Relaxed point defects in LaBiO3 (R3c)

Each is one defect in a periodic cell, named by the atoms that it adds and removes. Nearby atoms may have rearranged, and its site needn't be the most stable one. Unless it was free, the lattice is the bulk crystal's, which may come from another functional.

Bi in place of one La atom (Bi13La11O36, charge +1, atomic moments summing to 0.9 μB), loosely relaxed in r2SCAN:
60
Lattice="-3.1715 1.8311 -9.8322 -6.343 -7.3243 -4.9161 -9.5145 5.4932 0" pbc="T T T"
Bi -9.504 -5.484 -14.621
Bi -12.635 -3.623 -13.953
O -10.21 -4.021 -13.021
O -13.553 -1.436 -12.963
O -17.405 -0.111 -13.015
La -9.481 -1.797 -12.382
Bi -12.68 -0.008 -11.533
Bi -9.51 -5.482 -11.445
O -8.627 -3.283 -10.523
O -11.204 -1.903 -10.545
O -15.067 -0.335 -10.533
O -8.715 -0.346 -10.509
O -11.764 2.342 -10.506
O -14.358 3.629 -10.513
O -11.918 5.275 -10.466
La -15.843 1.846 -9.922
La -9.493 1.836 -9.906
Bi -9.525 -1.836 -9.071
Bi -15.871 -1.809 -9.042
Bi -12.7 3.68 -9.043
O -7.236 -5.065 -8.083
O -13.461 -2.174 -8.056
O -10.411 0.403 -8.054
O -4.075 0.499 -8.097
O -14.155 1.772 -8.067
O -11 -3.722 -8.043
O -7.147 -2.166 -8.037
O -7.836 1.792 -8.018
O -10.32 3.33 -8.039
La -9.498 -5.473 -7.458
La -12.682 -0.01 -7.462
La -6.362 0.007 -7.448
La -9.506 5.476 -7.444
Bi -6.348 -3.676 -6.615
Bi -12.691 -3.632 -6.606
Bi -9.52 1.836 -6.595
O -8.695 -3.992 -5.588
O -11.791 -1.444 -5.592
O -5.437 -1.408 -5.593
O -8.016 -0.017 -5.581
O -11.978 1.444 -5.587
O -5.509 1.503 -5.597
O -8.646 4.064 -5.586
O -11.226 5.479 -5.591
O -14.439 -0.132 -5.54
La -9.491 -1.808 -5.013
La -12.684 3.659 -4.987
La -6.361 3.664 -4.998
Bi -12.671 -0.033 -4.121
Bi -6.319 0.019 -4.135
O -10.991 3.599 -3.17
O -4.03 -3.261 -3.106
O -7.82 -1.871 -3.15
O -10.313 -0.33 -3.146
O -3.938 -0.326 -3.121
O -7.24 2.248 -3.13
La -9.51 1.844 -2.553
Bi -3.116 -1.817 -1.681
O -2.151 0.397 -0.638
O -4.765 1.733 -0.649

One interstitial Bi atom (Bi13La12O36, charge +3), loosely relaxed in r2SCAN:
61
Lattice="-3.1715 1.8311 -9.8322 -6.343 -7.3243 -4.9161 -9.5145 5.4932 0" pbc="T T T"
La -19.009 0.004 -14.733
Bi -12.598 -3.634 -14.05
O -13.418 -1.579 -13.025
O -10.156 -4.055 -12.884
O -17.135 -0.041 -12.878
La -9.38 -1.852 -12.437
Bi -12.549 -0.228 -11.508
Bi -9.29 -5.539 -11.42
O -7.898 -2.836 -10.617
O -11.271 -2.087 -10.56
O -14.485 3.446 -10.583
O -12.076 5.11 -10.557
O -14.759 -0.847 -10.515
O -8.888 -0.284 -10.521
O -11.849 2.191 -10.492
La -15.513 1.287 -10.164
La -9.55 1.9 -9.865
Bi -7 -1.168 -9.709
Bi -12.759 3.592 -9.112
Bi -9.976 -1.733 -8.89
O -7.335 -4.88 -8.267
O -10.673 0.178 -8.181
O -14.268 1.771 -8.164
O -7.99 1.693 -7.96
O -10.453 3.227 -8.01
O -11.147 -3.436 -7.855
O -13.746 -2.333 -7.885
O -7.42 -1.858 -7.664
O -3.961 0.377 -7.736
La -9.562 -5.288 -7.539
La -9.415 5.363 -7.543
La -12.932 -0.083 -7.43
La -6.295 0.328 -6.981
Bi -6.484 -3.631 -6.671
Bi -9.677 1.813 -6.506
O -12.049 1.477 -5.782
O -11.108 5.385 -5.82
O -8.679 -3.948 -5.625
O -11.824 -1.385 -5.522
O -5.608 -1.382 -5.482
O -14.46 -0.036 -5.528
La -12.807 3.684 -5.47
O -8.764 3.713 -5.529
O -5.38 1.548 -5.198
O -8.011 0.273 -5.076
La -9.474 -1.75 -4.965
La -6.473 3.566 -4.818
Bi -12.696 0.06 -4.15
Bi -9.647 5.21 -4.159
Bi -6.245 -0.068 -3.826
O -3.525 -0.087 -3.612
O -10.862 3.326 -3.588
O -4.133 -2.9 -3.397
O -7.753 -1.95 -3.169
O -10.403 -0.526 -3.024
O -7.096 2.105 -2.867
La -9.407 1.599 -2.619
Bi -2.868 -1.531 -2.25
Bi -6.479 3.678 -1.467
O -2.131 0.507 -0.879
O -4.814 1.781 -0.651

One interstitial Bi atom (Bi13La12O36, charge +1), loosely relaxed in r2SCAN:
61
Lattice="-3.1715 1.8311 -9.8322 -6.343 -7.3243 -4.9161 -9.5145 5.4932 0" pbc="T T T"
O -13.571 -1.389 -12.981
O -10.349 -3.937 -12.864
O -17.37 -0.041 -12.917
La -15.873 -1.819 -12.412
La -9.477 -1.775 -12.302
Bi -12.729 0.096 -11.514
Bi -9.48 -5.426 -11.384
Bi -6.312 -0.069 -11.304
O -14.255 3.495 -10.763
O -15.163 -0.361 -10.659
O -11.597 2.214 -10.745
O -11.87 5.126 -10.601
O -8.637 -3.207 -10.501
O -8.586 -0.358 -10.42
O -11.123 -1.707 -10.309
La -15.841 1.831 -10.121
La -12.68 -3.559 -9.922
La -9.413 1.793 -9.923
La -12.738 7.12 -9.737
Bi -12.544 3.484 -9.283
Bi -15.896 -1.756 -9.08
Bi -9.431 -1.829 -8.969
Bi -6.431 3.703 -9.002
O -13.914 1.418 -8.663
O -7.566 -5.053 -8.31
O -6.604 -1.866 -8.297
O -13.509 -2.164 -8.118
O -10.385 3.306 -8.126
O -11.045 -3.602 -8.039
O -10.233 0.386 -8.032
O -4.095 0.456 -7.87
O -7.838 2.034 -7.927
La -12.514 -0.146 -7.57
La -6.362 0.323 -7.269
Bi -5.133 -2.725 -7.007
Bi -12.766 -3.582 -6.578
Bi -9.628 1.959 -6.549
Bi -6.885 -4.845 -6.283
O -8.848 -3.98 -5.714
O -14.256 -0.326 -5.689
O -12.031 1.567 -5.656
O -11.664 -1.395 -5.639
O -8.698 4.079 -5.588
O -11.259 5.453 -5.568
O -8.083 0.172 -5.449
O -5.461 1.572 -5.355
O -5.605 -1.271 -5.304
La -9.465 -1.769 -5
La -3.175 -1.713 -4.754
Bi -12.677 -0.005 -4.218
Bi -6.499 0.101 -3.911
O -10.31 -0.317 -3.18
O -7.237 2.373 -3.169
O -7.836 -1.863 -3.105
O -10.996 3.758 -3.077
O -3.992 -3.33 -3.007
O -4.127 -0.439 -2.877
La -9.534 1.905 -2.736
La -3.517 1.793 -2.619
O -4.939 1.863 -0.658
O -2.445 0.314 -0.51

One interstitial Bi atom (Bi13La12O36, charge -1), loosely relaxed in r2SCAN:
61
Lattice="-3.1715 1.8311 -9.8322 -6.343 -7.3243 -4.9161 -9.5145 5.4932 0" pbc="T T T"
Bi -12.709 -3.434 -14.297
O -10.212 -3.413 -13.802
O -13.612 -1.509 -13.3
O -17.254 -0.058 -13.015
La -15.725 -1.883 -12.44
La -9.425 -1.68 -12.424
Bi -12.643 0.081 -11.494
Bi -8.629 -5.373 -11.079
O -11.679 1.928 -10.715
O -8.47 -3.049 -10.617
O -15.179 -0.334 -10.571
O -8.696 -0.249 -10.52
O -14.283 3.668 -10.435
O -11.266 -1.612 -10.312
O -11.87 5.154 -10.347
La -9.455 1.841 -9.886
La -15.735 1.931 -9.842
La -12.692 -3.572 -9.72
Bi -9.51 -1.671 -9.031
Bi -12.683 3.566 -8.88
O -7.274 -5.094 -8.137
O -14.172 1.731 -8.054
O -10.169 3.312 -8.096
O -11.052 -3.538 -7.98
O -7.137 -2.225 -7.955
O -10.316 0.339 -7.964
O -7.816 1.668 -7.983
O -13.629 -2.179 -7.887
La -12.664 -0.019 -7.498
O -4.084 -0.732 -7.355
La -6.365 -0.199 -7.197
Bi -4.792 2.568 -7.246
Bi -6.491 -3.817 -6.517
Bi -9.431 1.872 -6.549
Bi -12.691 -3.619 -6.445
O -8.829 -3.845 -5.956
O -14.295 -0.09 -5.705
O -11.943 1.549 -5.677
O -11.147 5.245 -5.675
O -11.773 -1.351 -5.628
O -8.535 4.111 -5.607
O -8.048 0.122 -5.383
La -3.383 -1.79 -5.184
O -5.828 -1.634 -5.202
O -5.451 1.393 -5.212
La -15.771 -1.739 -5.121
La -9.546 -1.712 -5.062
Bi -12.64 0.128 -4.165
Bi -9.55 5.469 -4.146
Bi -6.427 0.002 -3.858
O -3.999 -3.224 -3.2
O -7.943 -1.927 -3.162
O -3.963 -0.36 -3.247
O -10.376 -0.27 -3.172
O -10.909 3.605 -3.164
O -7.249 2.318 -2.988
La -3.265 1.866 -2.805
La -9.492 1.841 -2.443
Bi -3.051 -1.691 -1.766
O -2.161 0.462 -1.054
O -4.896 1.741 -0.945

One interstitial Bi atom (Bi13La12O36, charge -3), loosely relaxed in r2SCAN:
61
Lattice="-3.1715 1.8311 -9.8322 -6.343 -7.3243 -4.9161 -9.5145 5.4932 0" pbc="T T T"
O -13.535 -1.335 -12.952
O -17.429 -0.153 -12.874
O -10.425 -4.072 -12.741
La -9.571 -1.804 -12.387
Bi -12.712 0.092 -11.446
Bi -9.515 -5.475 -11.332
Bi -6.41 -0.061 -11.235
O -15.205 -0.282 -10.765
O -11.58 2.333 -10.84
O -14.343 3.537 -10.722
O -8.726 -3.198 -10.584
O -11.304 -1.744 -10.648
O -8.881 -0.284 -10.588
O -5.621 2.159 -10.251
La -12.656 -3.528 -9.996
La -6.456 -3.586 -9.856
La -9.464 1.851 -9.939
La -12.746 7.131 -9.752
Bi -12.574 3.504 -9.311
Bi -15.974 -1.589 -9.176
Bi -9.5 -1.727 -9.052
O -7.802 -5.351 -8.905
Bi -6.438 3.701 -8.922
O -13.704 1.349 -8.84
O -7.386 -1.599 -8.607
O -11.044 -3.906 -8.072
O -13.241 -2.05 -8.091
O -10.356 3.281 -8.135
O -10.307 0.436 -7.98
O -4.084 0.398 -7.955
O -7.795 1.925 -8.008
La -9.5 5.472 -7.576
La -6.337 0.126 -7.402
La -12.565 -0.004 -7.26
Bi -4.941 -2.773 -7.066
Bi -12.706 -3.626 -6.668
Bi -9.471 1.984 -6.547
Bi -6.595 -4.565 -5.784
O -8.534 4.103 -5.794
O -8.928 -3.977 -5.674
O -11.142 5.142 -5.673
O -8.027 0.113 -5.542
O -5.561 1.611 -5.524
O -11.683 -1.517 -5.431
O -5.391 -1.143 -5.38
O -14.142 -0.383 -5.419
O -11.649 1.44 -5.175
La -9.41 -1.781 -4.967
La -3.156 -1.831 -4.684
Bi -6.412 0.193 -4.016
Bi -12.539 -0.122 -3.908
O -7.385 2.436 -3.272
O -10.255 -0.284 -3.181
O -7.834 -1.776 -3.136
O -3.996 -3.318 -2.915
O -11.065 3.878 -2.884
O -4.132 -0.388 -2.831
La -9.62 1.96 -2.756
La -3.197 1.765 -2.454
O -8.725 3.332 -0.812
O -4.953 1.877 -0.521

One interstitial Bi atom (Bi13La12O36, charge +5), loosely relaxed in r2SCAN:
61
Lattice="-3.1715 1.8311 -9.8322 -6.343 -7.3243 -4.9161 -9.5145 5.4932 0" pbc="T T T"
Bi -12.634 -3.582 -13.94
O -10.271 -3.968 -12.916
O -13.41 -1.352 -12.935
O -17.43 -0.199 -12.907
La -15.793 -1.789 -12.282
La -9.452 -1.78 -12.255
Bi -12.697 0.141 -11.492
Bi -9.522 -5.437 -11.429
Bi -6.081 -0.451 -11.033
O -11.49 2.237 -10.987
O -14.281 3.328 -10.788
O -14.987 -0.4 -10.462
O -8.718 -3.368 -10.396
O -11.166 -1.74 -10.43
O -8.51 -0.482 -10.334
La -9.234 1.757 -10.231
La -12.699 -3.605 -9.954
La -15.893 1.709 -9.902
La -3.301 1.672 -9.842
Bi -12.242 3.52 -9.556
Bi -9.588 -1.854 -8.97
O -10.401 3.507 -8.284
O -10.545 0.49 -8.244
O -10.997 -3.687 -8.082
O -13.488 -2.331 -8.124
O -6.492 -1.86 -8.135
O -14.224 1.561 -8.112
O -8.058 2.052 -8.123
O -7.347 -5.109 -8.023
O -4.364 0.3 -8.017
La -12.732 -0.152 -7.546
La -6.733 0.426 -7.392
Bi -4.563 -1.827 -7.28
Bi -9.862 1.995 -6.798
Bi -12.63 -3.661 -6.568
Bi -6.462 -4.129 -6.385
O -11.835 -1.474 -5.65
O -14.578 -0.237 -5.693
O -8.608 -3.984 -5.581
O -5.617 1.464 -5.516
O -12.121 1.571 -5.526
O -8.753 3.962 -5.495
O -8.186 0.167 -5.407
O -11.296 5.447 -5.371
O -5.591 -1.453 -5.314
La -9.544 -1.814 -4.998
La -3.182 -1.773 -4.475
Bi -12.735 -0.059 -4.171
Bi -6.464 0.075 -4.081
Bi -9.517 5.467 -4.043
O -10.451 -0.348 -3.236
O -7.083 1.945 -3.197
O -7.619 -1.536 -3.09
La -9.496 1.803 -2.967
O -4.766 -0.205 -2.856
O -11.021 3.714 -2.879
O -3.913 -3.381 -2.788
La -3.316 1.771 -2.535
O -8.686 3.307 -0.994
O -4.79 1.959 -0.657
O -2.349 0.425 -0.625

One interstitial Bi atom (Bi13La12O36, charge -2, atomic moments summing to 0.7 μB), loosely relaxed in r2SCAN:
61
Lattice="-3.1715 1.8311 -9.8322 -6.343 -7.3243 -4.9161 -9.5145 5.4932 0" pbc="T T T"
O -13.576 -1.369 -12.939
O -17.438 -0.167 -12.912
O -10.399 -4.036 -12.827
La -9.555 -1.809 -12.391
Bi -12.698 0.063 -11.458
Bi -9.543 -5.464 -11.396
Bi -6.398 -0.06 -11.236
O -11.561 2.302 -10.858
O -15.246 -0.27 -10.678
O -14.322 3.534 -10.727
O -8.707 -3.236 -10.568
O -11.291 -1.785 -10.648
O -8.893 -0.295 -10.613
La -12.679 -3.548 -9.996
La -9.45 1.839 -9.934
La -6.419 -3.56 -9.834
La -12.735 7.126 -9.793
Bi -12.539 3.5 -9.351
Bi -9.484 -1.75 -9.067
Bi -15.92 -1.609 -9.081
Bi -6.415 3.686 -8.995
O -13.657 1.361 -8.82
O -7.359 -1.573 -8.642
O -7.533 -5.181 -8.397
O -11.084 -3.819 -8.099
O -13.329 -2.054 -8.095
O -10.338 3.299 -8.112
O -10.282 0.434 -7.982
O -4.114 0.437 -7.969
O -7.757 1.942 -8.01
La -9.524 5.487 -7.487
La -6.356 0.1 -7.376
La -12.534 -0.027 -7.291
Bi -4.883 -2.749 -7.074
Bi -9.473 1.96 -6.549
Bi -6.633 -4.592 -5.952
O -8.893 -3.972 -5.743
O -8.628 4.121 -5.668
O -11.712 -1.511 -5.456
O -14.178 -0.34 -5.462
O -8.055 0.093 -5.531
O -5.538 1.576 -5.479
O -11.228 5.344 -5.52
O -5.454 -1.228 -5.352
O -11.608 1.448 -5.174
La -9.453 -1.8 -4.979
La -3.143 -1.81 -4.666
Bi -6.446 0.147 -4.001
Bi -12.55 -0.11 -3.932
O -7.372 2.404 -3.274
O -7.862 -1.832 -3.159
O -10.29 -0.321 -3.171
O -3.986 -3.328 -2.916
O -11.054 3.852 -2.884
O -4.144 -0.415 -2.847
La -9.626 1.935 -2.787
La -3.325 1.777 -2.551
Bi -6.408 3.697 -1.751
O -8.724 3.329 -0.859
O -4.93 1.846 -0.612
O -2.396 0.376 -0.534

One interstitial Bi atom (Bi13La12O36, atomic moments summing to 0.7 μB), loosely relaxed in r2SCAN:
61
Lattice="-3.1715 1.8311 -9.8322 -6.343 -7.3243 -4.9161 -9.5145 5.4932 0" pbc="T T T"
O -13.595 -1.369 -12.976
O -17.378 0.015 -12.826
O -10.471 -4.019 -12.663
La -9.516 -1.821 -12.328
Bi -12.729 0.121 -11.533
Bi -9.498 -5.428 -11.293
Bi -6.335 -0.073 -11.32
O -11.592 2.255 -10.778
O -14.261 3.486 -10.789
O -15.143 -0.364 -10.642
O -8.656 -3.19 -10.503
O -8.618 -0.357 -10.448
O -11.153 -1.661 -10.314
O -5.619 2.015 -10.191
La -15.878 1.803 -10.092
La -12.699 -3.525 -9.97
La -9.442 1.777 -9.935
La -12.727 7.115 -9.668
Bi -12.572 3.48 -9.294
Bi -9.469 -1.816 -8.977
Bi -15.936 -1.686 -9.027
Bi -6.487 3.688 -9.045
O -13.835 1.446 -8.725
O -7.572 -5.116 -8.412
O -6.575 -1.865 -8.31
O -11.044 -3.606 -8.111
O -13.488 -2.154 -8.101
O -10.4 3.296 -8.114
O -10.255 0.384 -8.028
O -7.839 2.05 -7.95
O -4.015 0.403 -7.812
La -12.528 -0.137 -7.521
La -9.55 5.497 -7.454
La -6.308 0.346 -7.337
Bi -5.138 -2.763 -7.019
Bi -12.747 -3.603 -6.607
Bi -9.601 1.971 -6.543
Bi -6.844 -4.742 -5.978
O -8.988 -3.987 -5.842
O -11.664 -1.413 -5.617
O -14.231 -0.317 -5.615
O -11.977 1.546 -5.611
O -8.688 4.068 -5.604
O -11.216 5.4 -5.563
O -8.049 0.133 -5.519
O -5.534 -1.2 -5.389
O -5.501 1.595 -5.387
La -9.448 -1.785 -5.021
La -3.167 -1.729 -4.786
Bi -12.643 0.003 -4.156
Bi -6.484 0.113 -3.964
O -10.259 -0.286 -3.225
O -7.24 2.375 -3.21
O -4.028 -3.342 -3.054
O -7.838 -1.878 -3.122
O -11.014 3.769 -3.068
O -4.084 -0.425 -2.91
La -9.529 1.941 -2.751
La -3.418 1.833 -2.678
O -8.686 3.332 -0.782
O -4.951 1.793 -0.703

One interstitial Bi atom (Bi13La12O36, charge +2, atomic moments summing to 0.8 μB), loosely relaxed in r2SCAN:
61
Lattice="-3.1715 1.8311 -9.8322 -6.343 -7.3243 -4.9161 -9.5145 5.4932 0" pbc="T T T"
Bi -12.867 -3.483 -13.975
O -13.621 -1.553 -12.977
O -17.386 -0.089 -12.969
O -10.306 -3.831 -12.885
La -9.483 -1.737 -12.197
Bi -9.582 -5.38 -11.486
Bi -12.734 0.078 -11.481
Bi -6.234 -0.124 -11.293
O -11.623 2.143 -10.803
O -14.294 3.52 -10.794
O -15.133 -0.393 -10.561
O -8.681 -3.292 -10.401
O -11.13 -1.669 -10.254
O -8.512 -0.402 -10.328
La -15.851 1.81 -10.066
La -12.714 -3.579 -9.947
La -9.42 1.722 -9.911
La -12.653 7.027 -9.849
Bi -12.529 3.472 -9.345
Bi -15.872 -1.765 -8.96
Bi -9.457 -1.888 -8.894
O -13.763 1.464 -8.766
O -6.516 -1.935 -8.266
O -11.037 -3.64 -8.133
O -13.522 -2.243 -8.086
O -10.412 3.312 -8.134
O -7.327 -4.923 -8.04
O -10.275 0.354 -7.996
O -4.223 0.539 -8.02
O -7.866 2.05 -7.92
La -12.558 -0.19 -7.584
La -9.589 5.499 -7.374
La -6.433 0.267 -7.279
Bi -4.961 -2.741 -7.062
Bi -9.658 1.956 -6.568
Bi -7.001 -4.588 -5.96
O -9.098 -3.836 -5.784
O -14.477 -0.29 -5.746
O -12.138 1.551 -5.669
O -11.819 -1.404 -5.603
O -8.773 4.037 -5.487
O -5.541 -1.297 -5.368
O -8.104 0.182 -5.398
O -5.479 1.554 -5.413
O -11.287 5.56 -5.425
La -9.566 -1.68 -4.973
La -3.133 -1.689 -4.712
Bi -12.816 -0.018 -4.23
Bi -6.44 0.093 -3.94
O -7.198 2.285 -3.215
O -7.894 -1.895 -3.113
O -10.465 -0.382 -3.135
O -10.95 3.692 -3.062
O -3.948 -3.302 -2.868
O -4.026 -0.422 -2.873
La -9.52 1.836 -2.801
La -3.357 1.805 -2.752
Bi -6.363 3.626 -1.697
O -1.871 0.889 -0.888
O -8.631 3.22 -0.904
O -4.869 1.68 -0.762

One interstitial Bi atom (Bi13La12O36, charge +4, atomic moments summing to 0.9 μB), loosely relaxed in r2SCAN:
61
Lattice="-3.1715 1.8311 -9.8322 -6.343 -7.3243 -4.9161 -9.5145 5.4932 0" pbc="T T T"
La -18.956 0.007 -14.708
Bi -12.655 -3.604 -14.025
O -13.426 -1.653 -13.022
O -10.197 -4.062 -12.902
O -17.155 -0.03 -12.877
La -9.419 -1.863 -12.491
Bi -12.546 -0.23 -11.501
Bi -9.308 -5.517 -11.407
O -7.919 -2.899 -10.702
O -11.262 -2.082 -10.564
O -14.746 -0.843 -10.546
O -8.957 -0.312 -10.535
O -11.875 2.18 -10.474
O -14.502 3.439 -10.542
O -12.049 5.091 -10.5
La -15.505 1.259 -10.099
Bi -6.997 -1.212 -9.897
La -9.564 1.895 -9.865
Bi -12.736 3.585 -9.048
Bi -9.951 -1.727 -8.918
O -7.303 -4.914 -8.235
O -10.629 0.151 -8.148
O -14.207 1.702 -8.118
O -7.955 1.76 -7.979
O -10.483 3.22 -8.009
O -11.176 -3.412 -7.884
O -13.777 -2.315 -7.863
O -7.189 -1.873 -7.88
O -3.931 0.384 -7.754
La -9.569 -5.188 -7.556
La -9.457 5.361 -7.538
La -12.873 -0.105 -7.351
La -6.265 0.308 -7.069
Bi -6.399 -3.648 -6.666
Bi -9.633 1.794 -6.5
O -11.121 5.402 -5.798
O -11.978 1.468 -5.674
O -8.675 -3.975 -5.636
O -5.564 -1.408 -5.512
O -14.496 0.08 -5.468
O -8.793 3.711 -5.51
O -11.904 -1.418 -5.441
La -12.761 3.677 -5.427
O -5.433 1.534 -5.257
O -8.014 0.175 -5.199
La -9.519 -1.77 -4.96
La -6.486 3.569 -4.843
Bi -12.684 0.059 -4.063
Bi -9.603 5.249 -4.138
Bi -6.274 -0.075 -3.872
O -3.579 0.009 -3.626
O -10.868 3.434 -3.453
O -4.108 -2.806 -3.275
O -7.796 -1.978 -3.205
O -10.424 -0.534 -3.023
O -7.166 2.105 -2.913
La -9.469 1.622 -2.563
Bi -2.883 -1.331 -2.221
Bi -6.513 3.641 -1.489
O -2.126 0.386 -0.957
O -4.81 1.767 -0.688

One Bi vacancy (Bi11La12O36, charge -3), loosely relaxed in r2SCAN:
59
Lattice="-3.1715 1.8311 -9.8322 -6.343 -7.3243 -4.9161 -9.5145 5.4932 0" pbc="T T T"
Bi -12.619 -3.634 -14.021
O -17.001 -0.037 -13.258
O -10.482 -3.727 -13.247
O -13.584 -1.447 -12.938
La -9.487 -1.904 -12.293
La -15.886 -1.776 -12.268
Bi -12.647 -0.009 -11.477
O -11.731 2.163 -10.638
O -14.374 3.462 -10.576
O -11.929 5.124 -10.565
O -8.615 -3.151 -10.388
O -11.177 -1.834 -10.448
O -15.048 -0.377 -10.394
O -8.684 -0.283 -10.427
La -12.59 -3.693 -9.907
La -6.423 -3.721 -9.884
La -9.496 1.886 -9.908
La -3.179 1.828 -9.578
Bi -12.789 3.712 -9.092
Bi -9.487 -1.756 -8.974
O -4.268 0.09 -8.358
O -13.404 -2.153 -8.069
O -10.458 0.487 -8.07
O -7.265 -5.074 -8.025
O -11.002 -3.701 -8.042
O -7.17 -2.138 -7.963
O -7.835 1.747 -7.995
O -14.258 1.812 -8.039
O -10.23 3.379 -8.041
La -12.717 0.057 -7.495
La -6.321 0.038 -7.339
Bi -12.69 -3.648 -6.575
Bi -9.568 1.879 -6.586
Bi -6.384 -3.693 -6.549
O -8.81 -3.98 -5.685
O -11.707 -1.31 -5.679
O -11.934 1.604 -5.724
O -14.379 -0.053 -5.644
O -5.507 -1.456 -5.49
O -8.553 4.005 -5.476
O -11.107 5.327 -5.481
O -8.082 -0.04 -5.434
O -5.601 1.429 -5.448
La -9.517 -1.836 -4.967
La -3.187 -1.796 -4.978
Bi -12.7 -0.049 -4.182
Bi -6.36 -0.025 -4.037
Bi -9.474 5.412 -4.043
O -4.07 -3.235 -3.085
O -7.837 -1.976 -3.105
O -10.325 -0.394 -3.12
O -3.959 -0.373 -3.083
O -7.214 2.266 -3.091
O -10.999 3.527 -3.131
La -9.488 1.773 -2.568
La -3.207 1.818 -2.611
Bi -3.129 -1.841 -1.642
O -4.916 1.779 -0.816
O -2.276 0.417 -0.748

One Bi vacancy (Bi11La12O36, charge -1), loosely relaxed in r2SCAN:
59
Lattice="-3.1715 1.8311 -9.8322 -6.343 -7.3243 -4.9161 -9.5145 5.4932 0" pbc="T T T"
Bi -12.715 -3.619 -14.071
O -17.015 -0.016 -13.237
O -10.902 -3.797 -13.037
O -13.497 -1.933 -12.998
La -9.546 -1.95 -12.262
La -15.871 -1.804 -12.235
Bi -6.343 -0.06 -11.496
Bi -12.556 0.024 -11.427
O -11.703 1.985 -10.709
O -14.358 3.405 -10.618
O -12.005 5.13 -10.594
O -8.641 -3.165 -10.407
O -11.149 -1.765 -10.391
O -15.036 -0.417 -10.401
O -8.663 -0.269 -10.409
La -12.595 -3.687 -9.987
La -6.432 -3.754 -9.918
La -9.487 1.885 -9.892
La -3.203 1.782 -9.579
Bi -12.84 3.703 -9.085
Bi -9.439 -1.756 -8.947
O -4.245 0.045 -8.335
O -11.03 -3.712 -8.052
O -13.404 -2.121 -8.095
O -10.305 0.508 -8.063
O -7.444 2.189 -8.071
O -7.263 -5.015 -8.04
O -7.105 -2.075 -7.991
O -14.215 1.799 -8.038
O -10.252 3.371 -8.042
La -9.522 -5.478 -7.588
La -12.669 0.05 -7.494
La -6.303 0.132 -7.313
Bi -12.725 -3.597 -6.635
Bi -6.354 -3.629 -6.576
Bi -9.687 1.955 -6.49
O -11.789 1.668 -5.775
O -8.795 -3.99 -5.662
O -11.699 -1.298 -5.69
O -14.382 -0.048 -5.615
O -5.504 -1.401 -5.518
O -11.119 5.353 -5.488
O -8.078 0.007 -5.439
O -5.544 1.435 -5.399
O -8.616 3.973 -5.416
La -9.468 -1.814 -4.996
La -3.201 -1.748 -4.983
Bi -12.715 -0.106 -4.159
Bi -6.357 -0.003 -4.016
Bi -9.496 5.404 -4.021
O -11.024 3.479 -3.159
O -4.15 -3.223 -3.096
O -7.85 -2.028 -3.122
O -10.366 -0.553 -3.139
O -3.952 -0.356 -3.065
O -7.24 2.258 -3.089
La -9.516 1.748 -2.607
O -2.275 0.471 -0.69
O -4.84 1.801 -0.729

One Bi vacancy (Bi11La12O36, charge -2, atomic moments summing to 0.9 μB), loosely relaxed in r2SCAN:
59
Lattice="-3.1715 1.8311 -9.8322 -6.343 -7.3243 -4.9161 -9.5145 5.4932 0" pbc="T T T"
Bi -12.699 -3.612 -14.033
O -17.031 -0.016 -13.245
O -10.672 -3.781 -13.134
O -13.537 -1.65 -12.968
La -9.511 -1.925 -12.276
La -15.907 -1.772 -12.265
Bi -12.611 -0.025 -11.47
O -11.737 2.064 -10.665
O -14.373 3.435 -10.597
O -11.962 5.123 -10.578
O -8.616 -3.153 -10.4
O -11.168 -1.803 -10.428
O -15.05 -0.393 -10.411
O -8.674 -0.27 -10.416
La -12.581 -3.694 -9.932
La -6.422 -3.738 -9.896
La -9.514 1.885 -9.899
La -3.202 1.814 -9.578
Bi -12.816 3.711 -9.094
Bi -9.46 -1.76 -8.97
O -4.261 0.072 -8.349
O -13.399 -2.127 -8.078
O -10.357 0.5 -8.059
O -7.264 -5.057 -8.031
O -11.018 -3.714 -8.039
O -7.148 -2.11 -7.979
O -14.235 1.803 -8.037
O -7.693 1.981 -7.988
O -10.261 3.386 -8.038
La -12.67 0.071 -7.485
La -6.314 0.081 -7.336
Bi -6.371 -3.666 -6.565
Bi -12.718 -3.613 -6.598
Bi -9.572 1.939 -6.552
O -8.807 -3.98 -5.687
O -11.715 -1.32 -5.681
O -11.854 1.612 -5.727
O -14.384 -0.039 -5.622
O -5.501 -1.433 -5.516
O -8.077 -0.019 -5.452
O -8.565 4 -5.465
O -11.106 5.319 -5.488
O -5.579 1.431 -5.436
La -9.497 -1.823 -4.999
La -3.189 -1.789 -4.982
Bi -12.703 -0.063 -4.172
Bi -6.349 -0.018 -4.041
Bi -9.474 5.409 -4.044
O -4.107 -3.235 -3.095
O -7.837 -2.003 -3.122
O -10.342 -0.48 -3.14
O -3.959 -0.365 -3.08
O -7.232 2.264 -3.091
O -11.005 3.501 -3.142
La -9.503 1.746 -2.581
La -3.191 1.828 -2.623
Bi -3.147 -1.859 -1.656
O -2.299 0.429 -0.717
O -4.89 1.802 -0.746
